Relaxed structures from a DFT study of SiMe2(NMe2)2 adsorbed on W(110), with half a layer of O in threefold hollows (2×1)

They can include metastable forms and reference structures, such as a clean host or a free molecule. Learned potentials proposed many of the starting structures, and made any amorphous part.

A slab (C6H18N2O8SiW64), relaxed in r2SCAN+rVV10 with the first 32 atoms held:
99
Lattice="10.9511 0 0 -3.6504 10.3248 0 0 0 29" pbc="T T F"
W 0.913 1.291 5
W 3.65 1.291 5
W 6.388 1.291 5
W 9.126 1.291 5
W 0 3.872 5
W 2.738 3.872 5
W 5.476 3.872 5
W 8.213 3.872 5
W -0.913 6.453 5
W 1.825 6.453 5
W 4.563 6.453 5
W 7.301 6.453 5
W -1.825 9.034 5
W 0.913 9.034 5
W 3.65 9.034 5
W 6.388 9.034 5
W 0 0 7.235
W 2.738 0 7.235
W 5.476 0 7.235
W 8.213 0 7.235
W -0.913 2.581 7.235
W 1.825 2.581 7.235
W 4.563 2.581 7.235
W 7.301 2.581 7.235
W -1.825 5.162 7.235
W 0.913 5.162 7.235
W 3.65 5.162 7.235
W 6.388 5.162 7.235
W -2.738 7.744 7.235
W 0 7.744 7.235
W 2.738 7.744 7.235
W 5.476 7.744 7.235
W 9.113 1.312 9.444
W 2.715 3.87 9.444
W 0.903 1.298 9.491
W 3.636 1.297 9.455
W 6.381 1.301 9.492
W -0.01 3.882 9.491
W 5.463 3.882 9.497
W 8.192 3.889 9.456
W -0.921 6.464 9.495
W 1.814 6.47 9.473
W 4.539 6.476 9.511
W 7.266 6.469 9.465
W -1.83 9.044 9.489
W 0.919 9.032 9.473
W 3.657 9.033 9.53
W 6.362 9.045 9.473
W 5.381 0.071 11.641
W 10.864 0.111 11.643
W 3.534 5.21 11.616
W 8.131 7.828 11.627
W 8.236 0.011 11.691
W 1.844 2.55 11.703
W 7.311 2.571 11.703
W 4.468 2.652 11.664
W 9.939 2.667 11.655
W 0.906 5.12 11.69
W 6.38 5.149 11.709
W 9.018 5.239 11.658
W 0.013 7.698 11.703
W -0.883 10.293 11.705
W 2.605 7.744 11.856
W 5.553 7.762 11.858
O 6.826 0.927 12.84
O 1.367 0.904 12.857
O 0.429 3.473 12.856
O 5.9 3.491 12.86
O -0.505 6.048 12.866
O 4.919 6.001 12.87
O -1.384 8.629 12.855
O 4.118 8.777 12.965
N 2.588 7.362 14.198
N 6.038 7.943 14.246
H 6.276 10.066 14.236
H 1.368 5.632 14.281
H -3.159 9.134 14.295
H 3.12 5.302 14.365
H 7.819 6.819 14.383
H 0.526 7.785 14.49
H 1.565 9.224 14.482
H 6.34 5.873 14.637
C 6.759 9.174 14.644
C 2.326 5.983 14.671
C 6.818 6.83 14.827
Si 4.238 8.111 14.827
C 1.496 8.183 14.797
H 7.43 0.284 14.894
C 3.949 9.798 15.601
H 6.783 9.273 15.736
H 2.253 5.954 15.761
H 6.936 6.958 15.906
H 1.545 8.137 15.892
H 4.799 10.062 16.231
H 4.6 6.018 16.303
H 3.089 9.751 16.272
C 4.388 7.08 16.42
H 3.472 7.176 17.007
H 5.187 7.512 17.029

A slab (C6H18N2O8SiW64), relaxed in r2SCAN+rVV10 with the first 32 atoms held:
99
Lattice="10.9511 0 0 -3.6504 10.3248 0 0 0 29" pbc="T T F"
W 0.913 1.291 5
W 3.65 1.291 5
W 6.388 1.291 5
W 9.126 1.291 5
W 0 3.872 5
W 2.738 3.872 5
W 5.476 3.872 5
W 8.213 3.872 5
W -0.913 6.453 5
W 1.825 6.453 5
W 4.563 6.453 5
W 7.301 6.453 5
W -1.825 9.034 5
W 0.913 9.034 5
W 3.65 9.034 5
W 6.388 9.034 5
W 0 0 7.235
W 2.738 0 7.235
W 5.476 0 7.235
W 8.213 0 7.235
W -0.913 2.581 7.235
W 1.825 2.581 7.235
W 4.563 2.581 7.235
W 7.301 2.581 7.235
W -1.825 5.162 7.235
W 0.913 5.162 7.235
W 3.65 5.162 7.235
W 6.388 5.162 7.235
W -2.738 7.744 7.235
W 0 7.744 7.235
W 2.738 7.744 7.235
W 5.476 7.744 7.235
W 3.627 1.288 9.445
W 6.378 9.058 9.441
W 0.902 1.302 9.493
W 6.377 1.301 9.497
W 9.104 1.308 9.455
W -0.009 3.884 9.496
W 2.724 3.885 9.47
W 5.458 3.891 9.509
W 8.18 3.89 9.469
W -0.919 6.462 9.494
W 1.827 6.453 9.473
W 4.563 6.451 9.518
W 7.275 6.461 9.475
W -1.833 9.042 9.492
W 0.899 9.041 9.457
W 3.643 9.044 9.493
W 4.44 2.628 11.612
W 9.042 5.252 11.642
W 2.647 7.821 11.649
W 8.128 7.851 11.644
W 5.38 0.065 11.665
W 10.854 0.089 11.655
W 1.821 2.542 11.698
W 7.3 2.562 11.711
W 9.933 2.661 11.657
W 0.935 5.123 11.71
W 0.033 7.716 11.711
W 5.505 7.762 11.676
W -0.897 10.293 11.71
W 4.575 10.318 11.704
W 3.545 5.171 11.802
W 6.452 5.17 11.859
O 4.991 6.222 12.837
O 4.092 8.67 12.846
O 1.34 0.896 12.863
O 6.807 0.904 12.864
O 5.828 3.409 12.864
O 0.401 3.473 12.864
O -0.464 6.06 12.86
O -1.377 8.643 12.864
H 7.946 7.046 14.317
H 8.016 3.455 14.437
N 3.719 4.651 14.429
H 8.951 4.964 14.403
N 6.854 5.241 14.373
H 3.291 2.563 14.456
H 1.876 3.625 14.524
H 2.046 5.942 14.478
H 6.205 7.255 14.61
H 3.598 6.763 14.7
H 5.765 1.976 14.826
C 8.053 4.482 14.8
C 7.071 6.633 14.828
C 2.901 3.495 14.868
C 3.031 5.865 14.944
Si 5.385 4.462 15.168
C 5.709 2.686 15.649
H 8.147 4.469 15.895
H 7.272 6.672 15.903
H 2.876 3.409 15.964
H 2.886 5.814 16.029
H 6.65 2.631 16.202
H 4.929 2.36 16.341
C 5.277 5.318 16.842
H 5.082 6.39 16.817
H 4.486 4.849 17.434
H 6.212 5.16 17.387

A slab (C6H18N2O8SiW64), relaxed in r2SCAN+rVV10 with the first 32 atoms held:
99
Lattice="10.9511 0 0 -3.6504 10.3248 0 0 0 29" pbc="T T F"
W 0.913 1.291 5
W 3.65 1.291 5
W 6.388 1.291 5
W 9.126 1.291 5
W 0 3.872 5
W 2.738 3.872 5
W 5.476 3.872 5
W 8.213 3.872 5
W -0.913 6.453 5
W 1.825 6.453 5
W 4.563 6.453 5
W 7.301 6.453 5
W -1.825 9.034 5
W 0.913 9.034 5
W 3.65 9.034 5
W 6.388 9.034 5
W 0 0 7.235
W 2.738 0 7.235
W 5.476 0 7.235
W 8.213 0 7.235
W -0.913 2.581 7.235
W 1.825 2.581 7.235
W 4.563 2.581 7.235
W 7.301 2.581 7.235
W -1.825 5.162 7.235
W 0.913 5.162 7.235
W 3.65 5.162 7.235
W 6.388 5.162 7.235
W -2.738 7.744 7.235
W 0 7.744 7.235
W 2.738 7.744 7.235
W 5.476 7.744 7.235
W 0.896 1.305 9.501
W 3.631 1.303 9.453
W 6.38 1.301 9.495
W 9.11 1.307 9.472
W -0.017 3.882 9.513
W 2.719 3.883 9.452
W 5.469 3.882 9.495
W 8.204 3.883 9.479
W -0.925 6.461 9.507
W 1.808 6.468 9.452
W 4.556 6.463 9.495
W 7.288 6.461 9.467
W -1.836 9.044 9.495
W 0.894 9.048 9.451
W 3.641 9.045 9.495
W 6.37 9.046 9.459
W 5.371 0.078 11.651
W 10.849 0.081 11.661
W 1.84 2.557 11.7
W 7.301 2.553 11.709
W 4.449 2.664 11.65
W 9.928 2.652 11.739
W 0.933 5.143 11.694
W 6.393 5.135 11.712
W 3.548 5.247 11.652
W 9.015 5.233 11.72
W 0.017 7.724 11.701
W 5.491 7.721 11.712
W 2.641 7.832 11.654
W 8.113 7.83 11.661
W -0.899 10.301 11.704
W 4.574 10.299 11.711
O 6.791 0.899 12.844
O 1.348 0.904 12.851
O 0.473 3.518 12.862
O 5.89 3.475 12.853
O -0.448 6.09 12.855
O 4.976 6.069 12.854
O 4.074 8.649 12.86
O -1.391 8.656 12.853
H 7.901 7.248 14.609
H 8.424 0.718 14.727
H 6.265 5.629 14.714
H -0.264 0.795 14.831
H 0.649 5.042 14.8
H -1.336 6.892 14.833
H 0.645 2.299 14.947
N 9.489 2.517 14.945
N 8.323 5.215 14.924
H 7.402 2.121 14.986
H 6.618 3.958 15.124
C -2.335 6.632 15.168
C 8.344 1.661 15.275
C -0.241 1.78 15.303
C 6.92 4.986 15.305
Si 9.46 4.116 15.715
C 0.21 4.86 15.778
H 8.506 6.897 16.232
H 8.31 1.418 16.347
H 0.878 4.203 16.339
H 0.169 5.81 16.317
H -0.16 1.623 16.391
H 6.75 5.227 16.364
C 8.905 3.886 17.494
H 7.91 3.453 17.591
H 9.604 3.238 18.03
H 8.898 4.85 18.011

A slab (C6H18N2O8SiW64), relaxed in r2SCAN+rVV10 with the first 32 atoms held:
99
Lattice="10.9511 0 0 -3.6504 10.3248 0 0 0 29" pbc="T T F"
W 0.913 1.291 5
W 3.65 1.291 5
W 6.388 1.291 5
W 9.126 1.291 5
W 0 3.872 5
W 2.738 3.872 5
W 5.476 3.872 5
W 8.213 3.872 5
W -0.913 6.453 5
W 1.825 6.453 5
W 4.563 6.453 5
W 7.301 6.453 5
W -1.825 9.034 5
W 0.913 9.034 5
W 3.65 9.034 5
W 6.388 9.034 5
W 0 0 7.235
W 2.738 0 7.235
W 5.476 0 7.235
W 8.213 0 7.235
W -0.913 2.581 7.235
W 1.825 2.581 7.235
W 4.563 2.581 7.235
W 7.301 2.581 7.235
W -1.825 5.162 7.235
W 0.913 5.162 7.235
W 3.65 5.162 7.235
W 6.388 5.162 7.235
W -2.738 7.744 7.235
W 0 7.744 7.235
W 2.738 7.744 7.235
W 5.476 7.744 7.235
W 0.904 1.301 9.495
W 3.637 1.299 9.463
W 6.376 1.299 9.504
W 9.109 1.307 9.454
W -0.009 3.883 9.496
W 2.72 3.882 9.457
W 5.465 3.881 9.498
W 8.195 3.887 9.456
W -0.921 6.463 9.498
W 1.809 6.468 9.467
W 4.548 6.466 9.501
W 7.281 6.464 9.457
W -1.832 9.044 9.495
W 0.902 9.044 9.473
W 3.636 9.044 9.509
W 6.369 9.046 9.454
W 5.369 0.071 11.7
W 10.851 0.086 11.654
W 1.84 2.558 11.711
W 7.317 2.563 11.707
W 4.463 2.663 11.663
W 9.941 2.67 11.657
W 0.922 5.138 11.707
W 6.4 5.136 11.713
W 3.548 5.24 11.655
W 9.02 5.245 11.66
W 0.005 7.718 11.713
W 5.49 7.718 11.704
W 2.63 7.813 11.724
W 8.102 7.826 11.653
W -0.904 10.301 11.71
W 4.585 10.306 11.697
O 6.84 0.923 12.845
O 1.328 0.907 12.853
O 0.427 3.489 12.859
O 5.899 3.482 12.863
O -0.496 6.066 12.857
O 4.988 6.065 12.858
O -1.41 8.648 12.852
O 4.107 8.685 12.853
H 2.697 5.379 14.548
H 3.45 1.346 14.643
H 0.976 5.748 14.749
H 4.354 7.006 14.831
H -0.956 7.468 14.834
H -1.022 10.119 14.823
H 5.732 1.584 14.938
N 2.291 7.39 15.011
C 1.973 5.965 15.129
N 1.082 10.063 15.077
C 3.436 0.411 15.213
H 6.771 0.237 15.366
H 3.966 8.64 15.352
C 5.781 0.662 15.521
C 3.678 7.596 15.451
C -0.549 7.675 15.822
Si 1.134 8.461 15.815
H 2.036 5.606 16.17
H 3.208 0.672 16.26
H -0.498 6.732 16.373
H -1.254 8.32 16.351
H 3.815 7.286 16.497
H 5.667 0.926 16.583
C 1.658 8.658 17.605
H 2.638 9.119 17.728
H 1.682 7.687 18.106
H 0.932 9.28 18.138

A slab (C6H18N2O8SiW64), relaxed in rev-vdW-DF2 with the first 32 atoms held:
99
Lattice="10.9873 0 0 -3.6624 10.3589 0 0 0 29.0957" pbc="T T F"
W 0.916 1.295 5.017
W 3.662 1.295 5.017
W 6.409 1.295 5.017
W 9.156 1.295 5.017
W 0 3.885 5.017
W 2.747 3.885 5.017
W 5.494 3.885 5.017
W 8.24 3.885 5.017
W -0.916 6.474 5.017
W 1.831 6.474 5.017
W 4.578 6.474 5.017
W 7.325 6.474 5.017
W -1.831 9.064 5.017
W 0.916 9.064 5.017
W 3.662 9.064 5.017
W 6.409 9.064 5.017
W 0 0 7.259
W 2.747 0 7.259
W 5.494 0 7.259
W 8.24 0 7.259
W -0.916 2.59 7.259
W 1.831 2.59 7.259
W 4.578 2.59 7.259
W 7.325 2.59 7.259
W -1.831 5.179 7.259
W 0.916 5.179 7.259
W 3.662 5.179 7.259
W 6.409 5.179 7.259
W -2.747 7.77 7.259
W 0 7.77 7.259
W 2.747 7.77 7.259
W 5.494 7.77 7.259
W 0.905 1.302 9.52
W 3.648 1.303 9.484
W 6.401 1.306 9.521
W 9.143 1.319 9.471
W -0.011 3.895 9.519
W 2.723 3.884 9.472
W 5.48 3.894 9.525
W 8.218 3.904 9.484
W -0.926 6.485 9.523
W 1.819 6.493 9.502
W 4.554 6.5 9.541
W 7.288 6.492 9.493
W -1.837 9.074 9.516
W 0.922 9.063 9.502
W 6.381 9.076 9.503
W 3.666 9.061 9.56
W 8.259 0.016 11.723
W 5.396 0.076 11.679
W 10.896 0.118 11.68
W 1.845 2.563 11.736
W 7.329 2.586 11.734
W 4.477 2.666 11.701
W 9.967 2.683 11.693
W 0.901 5.14 11.722
W 3.539 5.231 11.653
W 6.395 5.171 11.74
W 9.043 5.263 11.695
W 0.008 7.727 11.735
W 8.153 7.862 11.664
W -0.891 10.331 11.737
W 2.608 7.772 11.898
W 5.561 7.792 11.897
O 1.374 0.91 12.902
O 6.85 0.939 12.884
O 0.432 3.487 12.902
O 5.921 3.508 12.904
O 4.933 6.024 12.911
O -0.507 6.071 12.911
O -1.388 8.663 12.899
O 4.123 8.819 12.998
H 1.382 5.646 14.339
N 2.59 7.397 14.266
N 6.035 7.97 14.322
H 6.303 10.098 14.288
H 3.148 5.333 14.435
H 7.801 6.803 14.435
H -3.172 9.138 14.366
H 0.514 7.804 14.55
H 1.547 9.262 14.533
H 6.297 5.885 14.726
C 2.339 6.01 14.74
C 6.773 9.197 14.713
H 7.42 0.301 14.929
C 6.803 6.84 14.901
C 1.486 8.216 14.86
Si 4.237 8.152 14.924
C 3.942 9.864 15.661
H 2.257 5.981 15.838
H 6.796 9.309 15.813
H 6.944 6.976 15.986
H 1.531 8.178 15.964
H 3.082 9.823 16.345
H 4.804 10.151 16.279
H 4.59 6.069 16.432
C 4.379 7.141 16.538
H 3.454 7.246 17.125
H 5.184 7.581 17.148

A slab (C6H18N2O8SiW64), relaxed in vdW-DF2 with the first 32 atoms held:
99
Lattice="11.2424 0 0 -3.7475 10.5994 0 0 0 29.7714" pbc="T T F"
W 0.937 1.325 5.133
W 3.747 1.325 5.133
W 6.558 1.325 5.133
W 9.369 1.325 5.133
W 0 3.975 5.133
W 2.811 3.975 5.133
W 5.622 3.975 5.133
W 8.431 3.975 5.133
W -0.937 6.625 5.133
W 1.873 6.625 5.133
W 4.684 6.625 5.133
W 7.495 6.625 5.133
W -1.874 9.274 5.133
W 0.937 9.274 5.133
W 3.747 9.274 5.133
W 6.558 9.274 5.133
W 0 0 7.428
W 2.811 0 7.428
W 5.622 0 7.428
W 8.431 0 7.428
W -0.937 2.65 7.428
W 1.873 2.65 7.428
W 4.684 2.65 7.428
W 7.495 2.65 7.428
W -1.874 5.299 7.428
W 0.937 5.299 7.428
W 3.747 5.299 7.428
W 6.558 5.299 7.428
W -2.811 7.95 7.428
W 0 7.95 7.428
W 2.811 7.95 7.428
W 5.622 7.95 7.428
W 3.728 1.338 9.711
W 9.351 1.339 9.71
W 2.792 3.987 9.711
W 8.413 3.989 9.71
W 1.855 6.639 9.712
W 7.476 6.637 9.711
W 0.919 9.287 9.712
W 6.54 9.287 9.71
W 0.929 1.335 9.755
W 6.551 1.335 9.751
W -0.008 3.985 9.752
W 5.613 3.985 9.754
W -0.945 6.635 9.753
W 4.674 6.635 9.754
W -1.882 9.285 9.754
W 3.738 9.283 9.755
W 5.504 0.092 11.969
W 11.13 0.091 11.974
W 1.904 2.619 12.028
W 7.524 2.622 12.023
W 4.57 2.741 11.978
W 10.19 2.745 11.972
W 0.964 5.269 12.02
W 6.586 5.268 12.027
W 3.631 5.39 11.971
W 9.251 5.389 11.974
W 0.025 7.92 12.023
W 5.652 7.918 12.021
W 2.691 8.04 11.992
W 8.315 8.042 11.976
W -0.907 10.568 12.028
W 4.716 10.571 12.021
O 1.377 0.923 13.186
O 6.999 0.925 13.176
O 0.443 3.574 13.183
O 6.061 3.57 13.187
O -0.497 6.22 13.18
O 5.128 6.223 13.185
O -1.43 8.871 13.188
O 4.198 8.875 13.173
H 5.744 10.302 14.887
H 2.287 5.95 15.062
H 5.754 0.52 15.367
H 0.223 7.033 15.351
H 8.178 0.708 15.514
H 3.82 6.735 15.456
C 2.786 6.615 15.778
N 2.096 7.924 15.807
C 5.182 10.575 15.799
H 6.101 7.991 15.938
H 0.11 8.683 15.963
C 0.643 7.737 16.071
C 5.716 0.239 16.421
N 4.575 9.399 16.42
H 9.649 0.454 16.479
H 4.665 0.158 16.712
H 2.77 6.101 16.755
C 5.584 8.405 16.817
Si 2.871 9.222 16.768
H 6.15 1.058 17.002
H 0.447 7.337 17.079
H 5.13 7.577 17.36
H 6.344 8.86 17.467
C 2.692 8.771 18.606
H 3.192 7.831 18.856
H 1.64 8.664 18.887
H 3.127 9.553 19.235
